Relaxed crystal structures

Ba(OH)2 (Pnma), relaxed in r2SCAN+rVV10:
{"group": "Pnma", "cell": {"a": 10.389, "b": 4.17, "c": 6.284}, "sites": [["Ba", "4c", 0.1592, 0.25, 0.1083], ["O", "4c", 0.3913, 0.25, 0.3461], ["O", "4c", 0.3802, 0.25, 0.8834], ["H", "4c", 0.4075, 0.25, 0.1933], ["H", "4c", 0.4732, 0.25, 0.8849]]}

K2BeO2 (P21/c), relaxed in r2SCAN+rVV10:
{"group": "P2_1/n", "cell": {"a": 7.054, "b": 5.65, "c": 7.806, "beta": 89.1}, "sites": [["K", "4e", 0.9054, 0.5659, 0.2392], ["K", "4e", 0.3625, 0.6638, 0.1094], ["Be", "4e", 0.1249, 0.0836, 0.0254], ["O", "4e", 0.9166, 0.141, 0.0915], ["O", "4e", 0.3084, 0.2029, 0.0601]]}

Cs2BeO2 (P21/c), relaxed in r2SCAN+rVV10:
{"group": "P2_1/c", "cell": {"a": 6.708, "b": 10.421, "c": 6.199, "beta": 101.54}, "sites": [["Cs", "4e", 0.0982, 0.8401, 0.4958], ["Cs", "4e", 0.4377, 0.1229, 0.7776], ["Be", "4e", 0.1071, 0.0471, 0.1161], ["O", "4e", -0.137, 0.0565, 1.0621], ["O", "4e", 0.2511, 0.1108, 0.299]]}

Cs2SnO2 (P21/c), relaxed in r2SCAN+rVV10:
{"group": "P2_1/c", "cell": {"a": 6.785, "b": 13.29, "c": 6.743, "beta": 115.4}, "sites": [["Cs", "4e", 0.246, 0.9137, 0.5381], ["Cs", "4e", 0.4118, 0.1604, 0.816], ["Sn", "4e", 0.0378, 0.1134, 0.0789], ["O", "4e", 0.8664, -0.0128, 0.108], ["O", "4e", 0.3006, 0.1137, 0.3648]]}

Rb2SnO2 (P21/c), relaxed in r2SCAN+rVV10:
{"group": "P2_1/c", "cell": {"a": 6.606, "b": 12.456, "c": 6.474, "beta": 114.91}, "sites": [["Rb", "4e", 0.2431, 0.9191, 0.5316], ["Rb", "4e", 0.4253, 0.1555, 0.8217], ["Sn", "4e", 0.0394, 0.1218, 0.078], ["O", "4e", 0.8708, -0.0132, 0.1224], ["O", "4e", 0.3189, 0.1224, 0.3624]]}

Cs2PbO2 (P21/c), relaxed in r2SCAN+rVV10:
{"group": "P2_1/c", "cell": {"a": 6.898, "b": 12.999, "c": 6.737, "beta": 114.48}, "sites": [["Cs", "4e", 0.2391, 0.9166, 0.5247], ["Cs", "4e", 0.4383, 0.1533, 0.8374], ["Pb", "4e", 0.0471, 0.1232, 0.0811], ["O", "4e", 0.8563, -0.009, 0.1125], ["O", "4e", 0.3171, 0.1183, 0.381]]}

Cs2SnO2 (Pnma), relaxed in r2SCAN+rVV10:
{"group": "Pnma", "cell": {"a": 7.806, "b": 6.117, "c": 11.609}, "sites": [["Cs", "4c", 0.0499, 0.25, 0.2336], ["Cs", "4c", 0.1569, 0.25, 0.5765], ["Sn", "4c", 0.151, 0.25, 0.9363], ["O", "4a", 0, 0, 0], ["O", "4c", 0.328, 0.25, 0.0596]]}

Cs2SnO2 (P21/c), relaxed in r2SCAN+rVV10:
{"group": "P2_1/c", "cell": {"a": 6.551, "b": 7.497, "c": 11.397, "beta": 108.56}, "sites": [["Cs", "4e", 0.109, 0.8851, 0.3777], ["Cs", "4e", 0.474, 0.6386, 0.2055], ["Sn", "4e", 0.1951, 0.0839, -0.0374], ["O", "4e", -0.1478, 0.0843, 0.9007], ["O", "4e", 0.2709, 0.3146, 0.0534]]}

Cs2SnO2 (P-1), relaxed in r2SCAN+rVV10:
{"group": "P-1", "cell": {"a": 6.702, "b": 6.842, "c": 7.146, "alpha": 70.84, "beta": 109.8, "gamma": 114.78}, "sites": [["Cs", "2i", 0.8104, 0.422, 0.1861], ["Cs", "2i", 0.5307, 0.7638, 0.2961], ["Sn", "2i", 0.1235, 0.0229, 0.2274], ["O", "2i", 0.1592, 0.9219, -0.0065], ["O", "2i", 0.3454, 0.3275, 0.2187]]}
